Relaxed structures from a DFT study of perovskite BaTiO3; (001) film at -1% biaxial strain

They can include metastable forms, forms that only their symmetry keeps from distorting, and reference structures, such as a clean host or a free molecule. Many lattices were held, and may come from another functional. Learned potentials proposed many of the starting structures, and made any amorphous part.

A crystal, started in the perovskite structure (BaTiO3), relaxed in LDA while clamped as a (001) film:
{"group": "P4mm", "cell": {"a": 3.909, "c": 4.002}, "sites": [["Ba", "1a", 0, 0, 0.0117], ["O", "1b", 0.5, 0.5, 0.9874], ["O", "2c", 0, 0.5, 0.4952], ["Ti", "1b", 0.5, 0.5, 0.5253]]}
